Relaxed structures: R3m GeTe(11-20) on I4/m Ba2CaWO6(112)

2 cells of GeTe(11-20) on 1 of Ba2CaWO6(112), with [2-201] along [11-1]; the film is strained by +0.3% and −4.5% in the plane and +1.4% along its normal. The learned potential PET-MAD placed the film on the substrate, for up to three pairs of terminations. DFT then relaxed up to 6 Å on each side of the interface, with the rest of the substrate held and the rest of the film rigid, and the same atoms of each slab alone.

The interface (14 Ba, 7 Ca, 22 Ge, 42 O, 22 Te and 7 W atoms), relaxed in r2SCAN+rVV10:
114
Lattice="5.9258 0 0 0 8.3789 0 0 0 57.6" pbc="T T F"
O 4.606 4.196 7.236
O 2.257 8.37 7.188
Ca 0.295 8.373 8.116
Ba 3.056 2.011 8.214
Ba 3.057 6.352 8.221
O 0.136 2.302 8.368
O 0.151 6.066 8.387
W 5.855 4.183 8.536
O 1.758 4.173 9.149
O 4.311 8.374 9.843
O 1.525 0.033 10.008
O 4.895 4.179 10.055
Ca 2.935 4.186 11.234
O 2.953 6.454 11.228
W 2.965 8.373 11.22
O 3.018 1.917 11.283
Ba 5.922 1.959 11.351
Ba 0.003 6.404 11.353
O 1.609 0 12.625
O 4.326 8.325 12.625
O 1.363 4.189 12.871
O 4.572 4.244 12.871
Ca 0.004 0 14.23
Ba 2.967 2.095 14.23
O 5.892 2.269 14.192
W 0.004 4.189 14.23
Ba 2.967 6.284 14.23
O 0.042 6.11 14.268
O 1.362 4.135 15.588
O 4.571 4.189 15.588
O 4.325 0 15.834
O 1.608 0.054 15.834
W 2.966 0 17.193
O 3.004 1.921 17.231
Ba 0.003 2.095 17.193
Ca 2.966 4.189 17.193
Ba 0.003 6.284 17.193
O 2.928 6.458 17.155
O 1.607 0 18.551
O 4.324 8.325 18.551
O 1.361 4.189 18.797
O 4.57 4.244 18.797
O 5.89 2.269 20.117
Ca 0.002 0 20.156
Ba 2.965 2.095 20.156
W 0.002 4.189 20.156
O 0.04 6.11 20.194
Ba 2.965 6.284 20.156
O 1.36 4.135 21.514
O 4.569 4.189 21.514
O 4.323 0 21.76
O 1.606 0.054 21.76
Ba 0.003 1.961 23.02
Ba 0.006 6.438 23.013
O 2.963 1.927 23.135
Ca 2.99 4.186 23.139
O 2.932 6.469 23.116
W 2.975 0.021 23.173
O 0.929 4.197 24.16
O 4.376 0.006 24.444
O 1.634 0.002 24.56
O 4.105 4.141 25.203
W 0.068 4.191 25.731
O 5.724 6.066 25.821
O 5.823 2.31 25.895
Ba 2.933 6.32 26.07
Ba 2.962 2.037 26.259
Ca 5.837 8.369 26.29
O 1.452 4.265 26.866
O 3.97 8.353 27.502
Ge 4.038 7.34 29.044
Te 1.105 7.006 29.156
Te 1.141 2.6 29.355
Ge 3.85 2.838 29.556
Ge 1.002 4.952 31.145
Ge 1.045 0.709 31.288
Te 4.119 0.679 31.27
Te 4.062 4.801 31.374
Te 1.119 2.725 33.46
Ge 3.92 2.932 33.472
Te 1.122 6.899 33.464
Ge 3.846 7.031 33.622
Te 4.081 0.632 35.568
Ge 0.955 0.851 35.564
Te 4.081 4.821 35.568
Ge 0.955 5.04 35.564
Te 1.118 2.727 37.685
Ge 3.918 2.946 37.681
Te 1.118 6.916 37.685
Ge 3.918 7.135 37.681
Te 4.081 0.632 39.802
Ge 0.955 0.851 39.799
Te 4.081 4.821 39.802
Ge 0.955 5.04 39.799
Te 1.118 2.727 41.92
Ge 3.918 2.946 41.916
Te 1.118 6.916 41.92
Ge 3.918 7.135 41.916
Te 4.081 0.632 44.037
Ge 0.955 0.851 44.033
Te 4.081 4.821 44.037
Ge 0.955 5.04 44.033
Ge 3.833 2.838 46.006
Ge 3.833 7.027 46.006
Te 1.115 2.742 46.098
Te 1.115 6.931 46.098
Te 4.087 0.6 48.269
Te 4.087 4.789 48.269
Ge 1.009 0.68 48.503
Ge 1.009 4.87 48.503
Ge 3.857 2.723 50.115
Ge 3.857 6.913 50.115
Te 1.147 2.716 50.403
Te 1.147 6.905 50.403

The strained slab of R3m GeTe(11-20) alone (22 Ge and 22 Te atoms), relaxed in r2SCAN+rVV10:
44
Lattice="5.9258 0 0 0 8.3789 0 0 0 34.56" pbc="T T F"
Te 1.209 2.665 6.685
Te 1.209 6.854 6.685
Ge 3.878 2.659 6.948
Ge 3.878 6.849 6.948
Ge 1.057 0.636 8.594
Ge 1.057 4.825 8.594
Te 4.145 0.544 8.797
Te 4.145 4.733 8.797
Te 1.17 2.689 10.943
Te 1.17 6.879 10.943
Ge 3.872 2.786 11.073
Ge 3.872 6.975 11.073
Te 4.135 0.592 13.045
Ge 1.008 0.811 13.041
Te 4.135 4.781 13.045
Ge 1.008 5 13.041
Te 1.172 2.686 15.162
Ge 3.971 2.906 15.159
Te 1.172 6.876 15.162
Ge 3.971 7.095 15.159
Te 4.135 0.592 17.279
Ge 1.008 0.811 17.276
Te 4.135 4.781 17.279
Ge 1.008 5 17.276
Te 1.172 2.686 19.397
Ge 3.971 2.906 19.393
Te 1.172 6.876 19.397
Ge 3.971 7.095 19.393
Te 4.135 0.592 21.514
Ge 1.008 0.811 21.51
Te 4.135 4.781 21.514
Ge 1.008 5 21.51
Ge 3.886 2.798 23.483
Ge 3.886 6.987 23.483
Te 1.169 2.702 23.575
Te 1.169 6.891 23.575
Te 4.141 0.559 25.746
Te 4.141 4.749 25.746
Ge 1.062 0.64 25.98
Ge 1.062 4.829 25.98
Ge 3.911 2.683 27.592
Ge 3.911 6.873 27.592
Te 1.201 2.676 27.881
Te 1.201 6.865 27.881

The interface (14 Ba, 7 Ca, 22 Ge, 42 O, 22 Te and 7 W atoms), relaxed in r2SCAN+rVV10:
114
Lattice="5.9258 0 0 0 8.3789 0 0 0 57.6" pbc="T T F"
O 1.465 4.168 7.225
O 4.47 4.214 7.224
W 0.003 4.184 8.287
O 5.894 2.238 8.477
O 0.042 6.133 8.492
Ba 2.973 2.39 8.573
Ba 2.961 5.981 8.571
Ca 0.005 8.377 8.556
O 1.362 4.155 9.861
O 4.578 4.201 9.86
O 1.643 0.049 9.965
O 4.29 8.356 9.965
Ba 0.008 2.188 11.344
Ba 0.006 6.189 11.347
O 3.009 1.911 11.415
Ca 2.969 4.187 11.435
O 2.92 6.461 11.361
W 2.968 8.374 11.395
O 1.609 0 12.741
O 4.326 8.325 12.741
O 1.363 4.189 12.987
O 4.572 4.244 12.988
Ca 0.004 0 14.346
Ba 2.967 2.095 14.346
O 5.892 2.269 14.308
W 0.004 4.189 14.346
Ba 2.967 6.284 14.346
O 0.042 6.11 14.384
O 1.362 4.135 15.704
O 4.571 4.189 15.704
O 4.325 0 15.95
O 1.608 0.054 15.95
W 2.966 0 17.309
O 3.004 1.921 17.347
Ba 0.003 2.095 17.309
Ca 2.966 4.189 17.309
Ba 0.003 6.284 17.309
O 2.928 6.458 17.27
O 1.607 0 18.667
O 4.324 8.325 18.667
O 1.361 4.189 18.913
O 4.57 4.244 18.913
O 5.89 2.269 20.233
Ca 0.002 0 20.272
Ba 2.965 2.095 20.272
W 0.002 4.189 20.272
O 0.04 6.11 20.31
Ba 2.965 6.284 20.272
O 1.36 4.135 21.63
O 4.569 4.189 21.63
O 4.323 0 21.876
O 1.606 0.054 21.876
W 2.956 0.008 23.242
O 3.013 1.917 23.244
Ba 0.013 2.105 23.221
Ca 2.973 4.196 23.181
Ba 0.003 6.286 23.211
O 2.925 6.474 23.207
O 4.791 4.195 24.512
O 1.598 0.035 24.643
O 4.279 8.345 24.675
O 1.558 4.144 24.902
O 0.119 6.112 25.98
Ba 2.922 2.239 26.056
O 0.002 2.264 26.055
W 5.851 4.204 26.1
Ba 2.85 6.143 26.113
Ca 5.876 8.369 26.235
O 4.326 4.267 27.069
O 1.184 4.174 27.61
Ge 1.164 2.923 28.99
Te 4.505 6.949 29.203
Te 4.382 2.522 29.359
Ge 1.255 6.96 29.419
Te 1.461 4.733 31.111
Ge 4.278 4.773 31.136
Ge 4.362 0.617 31.272
Te 1.481 0.464 31.357
Te 4.447 2.67 33.421
Te 4.427 6.785 33.46
Ge 1.282 6.994 33.453
Ge 1.241 2.747 33.575
Te 1.476 0.528 35.535
Ge 4.276 0.747 35.531
Te 1.476 4.717 35.535
Ge 4.276 4.936 35.531
Ge 1.313 2.842 37.648
Ge 1.313 7.031 37.648
Te 4.439 2.622 37.652
Te 4.439 6.812 37.652
Te 1.476 0.528 39.769
Ge 4.276 0.747 39.765
Te 1.476 4.717 39.769
Ge 4.276 4.936 39.765
Te 4.439 2.622 41.886
Ge 1.313 2.842 41.883
Te 4.439 6.812 41.886
Ge 1.313 7.031 41.883
Te 1.476 0.528 44.003
Ge 4.276 0.747 44
Te 1.476 4.717 44.003
Ge 4.276 4.936 44
Ge 1.228 2.734 45.972
Ge 1.228 6.923 45.972
Te 4.436 2.638 46.065
Te 4.436 6.827 46.065
Te 1.482 0.496 48.236
Te 1.482 4.685 48.236
Ge 4.33 0.576 48.469
Ge 4.33 4.765 48.469
Ge 1.252 2.619 50.082
Ge 1.252 6.809 50.082
Te 4.468 2.612 50.37
Te 4.468 6.801 50.37
